Relaxed structures: Cs3Ag3P2

In Cs3Ag3P2, a fraction x of the P atoms was replaced by As. Every composition used one cell of 8 atoms with 2 of these sites, and the atoms and the lattice relaxed.

Cs3Ag3P2 (R-3m), relaxed in HSE06 (VASP):
{"group": "R-3m", "cell": {"a": 6.462, "c": 21.592}, "sites": [["Ag", "9d", 0, 0.5, 0.5], ["Cs", "3a", 0, 0, 0], ["Cs", "6c", 0, 0, 0.4061], ["P", "6c", 0, 0, 0.2402]]}

Cs3Ag3P2 (R-3m), relaxed in PBEsol (VASP):
{"group": "R-3m", "cell": {"a": 6.277, "c": 21.308}, "sites": [["Ag", "9d", 0, 0.5, 0.5], ["Cs", "3a", 0, 0, 0], ["Cs", "6c", 0, 0, 0.4071], ["P", "6c", 0, 0, 0.2421]]}

Cs3Ag3AsP (R3m), relaxed in PBEsol (VASP):
{"group": "R3m", "cell": {"a": 6.315, "c": 21.581}, "sites": [["Ag", "9b", 0.0046, 0.5023, 0.4986], ["As", "3a", 0, 0, 0.2448], ["Cs", "3a", 0, 0, 0.0003], ["Cs", "3a", 0, 0, 0.4095], ["Cs", "3a", 0, 0, 0.593], ["P", "3a", 0, 0, 0.7567]]}

Cs3Ag3AsP (R3m), relaxed in r2SCAN (VASP):
{"group": "R3m", "cell": {"a": 6.444, "c": 21.823}, "sites": [["Ag", "9b", 0.1693, 0.3386, 0.8347], ["As", "3a", 0, 0, 0.7568], ["Cs", "3a", 0, 0, 0.407], ["Cs", "3a", 0, 0, 0.5906], ["Cs", "3a", 0, 0, 0.9996], ["P", "3a", 0, 0, 0.242]]}

Cs3Ag3As2 (R-3m), relaxed in HSE06 (VASP):
{"group": "R-3m", "cell": {"a": 6.52, "c": 22.199}, "sites": [["Ag", "9d", 0, 0.5, 0.5], ["As", "6c", 0, 0, 0.2439], ["Cs", "3a", 0, 0, 0], ["Cs", "6c", 0, 0, 0.408]]}

Cs3Ag3As2 (R-3m), relaxed in PBEsol (VASP):
{"group": "R-3m", "cell": {"a": 6.344, "c": 21.876}, "sites": [["Ag", "9d", 0, 0.5, 0.5], ["As", "6c", 0, 0, 0.246], ["Cs", "3a", 0, 0, 0], ["Cs", "6c", 0, 0, 0.4093]]}
